Relaxed structures: In0.9375Ga0.0625As/In0.3125Al0.1875Ga0.5Sb on In0.875Al0.125As(001)

Each layer is strained to the substrate's lattice, and an alloy is one quasirandom cell.

Bulk In0.3125Al0.1875Ga0.5Sb, strained in its (001) plane (3 Al, 8 Ga, 5 In and 16 Sb atoms), relaxed in r2SCAN+rVV10:
32
Lattice="8.5334 0 0 0 8.5334 0 0 0 12.9092" pbc="T T T"
Ga 4.27 0.028 0.842
In 8.528 0.026 0.829
Ga 4.272 4.246 0.837
Ga 8.531 4.24 0.832
Sb 6.401 4.246 2.381
Sb 2.136 4.265 2.381
Sb 2.228 0.001 2.482
Sb 6.301 0.018 2.487
Ga 2.17 2.166 3.981
Ga 6.368 2.167 3.975
Ga 2.17 6.367 3.985
Al 6.367 6.365 3.982
Sb 8.524 2.134 5.452
Sb 0.008 6.402 5.481
Sb 4.281 2.224 5.564
Sb 4.261 6.301 5.596
In 4.284 0.013 7.24
In 8.516 0.018 7.236
Ga 4.275 4.245 7.227
In 8.514 4.251 7.231
Sb 2.229 4.18 8.847
Sb 6.293 4.268 8.913
Sb 2.132 0.095 8.967
Sb 6.4 8.526 9.04
Ga 2.174 2.177 10.542
Al 6.369 2.169 10.533
In 2.169 6.365 10.544
Al 6.358 6.359 10.546
Sb 0.013 2.236 12.046
Sb 8.45 6.297 12.139
Sb 4.263 2.139 12.158
Sb 4.344 6.403 12.253

A superlattice of the two layers (4 Al, 24 As, 15 Ga, 29 In and 24 Sb atoms), relaxed in r2SCAN:
96
Lattice="8.5334 0 0 0 8.5334 0 0 0 37.6283" pbc="T T T"
In 0.009 0.003 0.68
In 4.261 0.001 0.683
In 0.008 4.263 0.68
In 4.26 4.261 0.728
As 2.134 0.011 2.238
As 6.403 0.003 2.215
As 6.414 4.262 2.23
As 2.121 4.253 2.254
In 2.131 2.128 3.816
In 6.405 2.129 3.776
In 2.131 6.403 3.769
In 6.405 6.403 3.759
As 4.29 2.132 5.341
As 8.512 2.13 5.348
As 4.272 6.4 5.294
As 8.531 6.402 5.3
In 4.294 4.288 6.862
In 8.509 4.289 6.864
In 4.294 8.511 6.862
In 8.509 8.51 6.865
As 2.135 -0.001 8.356
As 2.135 4.267 8.359
As 6.401 4.366 8.454
As 6.402 8.433 8.451
In 2.133 2.131 9.887
In 6.403 2.131 9.888
In 2.133 6.402 9.886
Ga 6.403 6.402 9.887
As 4.368 6.409 11.316
As 8.434 6.403 11.327
As 0 2.131 11.42
As 4.269 2.125 11.41
In 4.29 4.292 12.885
In 8.51 4.291 12.913
In 4.291 8.508 12.92
In 8.511 8.509 12.924
As 2.15 4.291 14.407
As 2.135 8.511 14.442
As 6.383 4.273 14.46
As 6.4 8.528 14.495
In 2.153 2.15 15.948
In 6.38 2.15 16.003
In 2.153 6.384 15.995
In 6.38 6.384 16.02
As 0.017 2.226 17.494
As 0.009 6.307 17.516
As 4.248 2.132 17.569
As 4.257 6.404 17.589
In 0.008 0.004 18.943
Ga 4.253 0.01 18.923
Ga 0.012 4.259 18.907
Ga 4.256 4.262 18.909
Sb 6.398 4.27 20.443
Sb 2.137 4.267 20.481
Sb 2.236 8.532 20.598
Sb 6.291 8.532 20.564
Ga 6.364 2.171 22.03
Ga 2.171 2.168 22.082
Ga 2.173 6.364 22.09
Al 6.362 6.363 22.076
Sb 8.511 2.137 23.534
Sb 0.004 6.401 23.577
Sb 4.292 2.225 23.651
Sb 4.264 6.298 23.697
In 4.288 0.015 25.335
In 8.509 0.023 25.328
Ga 4.278 4.24 25.323
In 8.508 4.249 25.326
Sb 2.228 4.179 26.94
Sb 6.29 4.267 27.012
Sb 2.131 0.098 27.061
Sb 6.399 8.524 27.142
Ga 2.175 2.18 28.641
Al 6.366 2.17 28.632
In 2.17 6.365 28.641
Al 6.355 6.355 28.648
Sb 0.01 2.245 30.139
Sb 8.448 6.286 30.236
Sb 4.265 2.141 30.264
Sb 4.344 6.402 30.362
In 8.523 0.027 31.812
Ga 4.274 0.031 31.863
Ga 4.276 4.245 31.864
Ga 8.526 4.236 31.853
Sb 6.403 4.239 33.423
Sb 2.133 4.261 33.405
Sb 2.206 0.004 33.474
Sb 6.324 0.026 33.496
Ga 2.148 2.152 34.998
Ga 6.387 2.154 35.028
Ga 2.151 6.381 34.989
Al 6.389 6.381 34.999
Sb 0.01 2.134 36.529
Sb 0.014 6.399 36.526
Sb 4.258 2.157 36.56
Sb 4.259 6.376 36.557
